Relaxed structures: Ge0.9375Sn0.0625/Si0.625Ge0.375 on Si0.3125Ge0.6875(001)

Each layer is strained to the substrate's lattice, and an alloy is one quasirandom cell.

A superlattice of the two layers (Ge62Si32Sn2), relaxed in r2SCAN:
96
Lattice="7.8941 0 0 0 7.8941 0 0 0 33.7573" pbc="T T T"
Ge 0.012 0.005 0.743
Ge 3.955 3.945 0.697
Ge 7.886 3.939 0.714
Ge 3.935 7.893 0.726
Ge 1.98 3.943 2.12
Ge 1.98 0.001 2.187
Ge 5.914 3.949 2.162
Ge 5.914 7.89 2.166
Ge 1.988 2.003 3.574
Ge 5.906 1.974 3.597
Ge 1.974 5.888 3.581
Ge 5.917 5.918 3.613
Ge 0.015 1.995 4.987
Ge 3.931 1.993 5.041
Ge 0.016 5.897 5.035
Ge 3.928 5.896 5.04
Ge 0.078 0.026 6.392
Ge 3.86 7.892 6.432
Ge 3.948 3.945 6.523
Ge 7.892 3.917 6.484
Ge 1.95 0.025 7.927
Sn 5.934 0.018 7.95
Ge 1.955 3.928 7.943
Ge 5.939 3.917 7.956
Ge 1.893 5.926 9.331
Ge 1.973 1.977 9.426
Ge 6.014 5.824 9.426
Ge 5.914 2.058 9.521
Ge 0.019 1.995 10.905
Ge 3.923 2 10.93
Ge 0.029 5.901 10.892
Sn 3.93 5.906 10.907
Ge 0 0.001 12.32
Ge 3.953 0.088 12.423
Ge 0.032 3.949 12.365
Ge 3.92 3.87 12.469
Ge 1.948 0.017 13.801
Ge 5.952 0.021 13.816
Ge 5.95 3.932 13.817
Ge 1.946 3.933 13.869
Ge 1.963 5.942 15.25
Ge 5.935 5.923 15.241
Ge 1.937 1.954 15.275
Ge 5.96 1.977 15.274
Ge 0.007 1.966 16.75
Ge 3.944 1.965 16.655
Ge 0.002 5.932 16.713
Ge 3.949 5.933 16.664
Ge 3.951 0.008 18.114
Ge 3.916 3.943 18.082
Si 0.031 3.954 18.092
Si -0.001 7.891 18.121
Si 1.946 0.001 19.469
Si 5.951 0.021 19.468
Si 1.945 3.948 19.476
Ge 5.95 3.926 19.455
Si 1.956 1.968 20.811
Si 5.938 1.95 20.833
Si 1.961 5.927 20.804
Ge 5.933 5.945 20.848
Si 3.944 1.964 22.122
Si 3.908 5.928 22.15
Si 0.003 1.965 22.187
Si 0.041 5.927 22.198
Ge 3.937 0.005 23.529
Si 0.03 3.949 23.511
Ge 3.915 3.94 23.499
Si 0.008 7.89 23.538
Si 1.946 0.024 24.892
Si 1.946 3.922 24.89
Ge 5.947 3.979 24.885
Si 5.946 7.864 24.887
Si 1.955 1.97 26.227
Ge 1.983 5.924 26.249
Ge 5.939 1.947 26.255
Si 5.911 5.947 26.278
Ge 3.908 1.966 27.61
Si 3.963 5.93 27.619
Ge 0.041 1.967 27.677
Ge 7.876 5.929 27.682
Si 0.029 3.945 29.044
Ge 3.917 3.971 29.009
Ge 3.935 7.871 29.037
Si 0.011 0.004 29.071
Si 5.941 0.027 30.387
Ge 5.942 3.918 30.395
Si 1.953 3.956 30.415
Si 1.953 7.884 30.425
Si 1.971 1.973 31.747
Si 5.922 1.941 31.769
Si 1.964 5.92 31.765
Ge 5.93 5.953 31.768
Si 0.002 1.963 33.092
Si 3.944 1.964 33.084
Si 0.024 5.927 33.126
Si 3.924 5.927 33.101
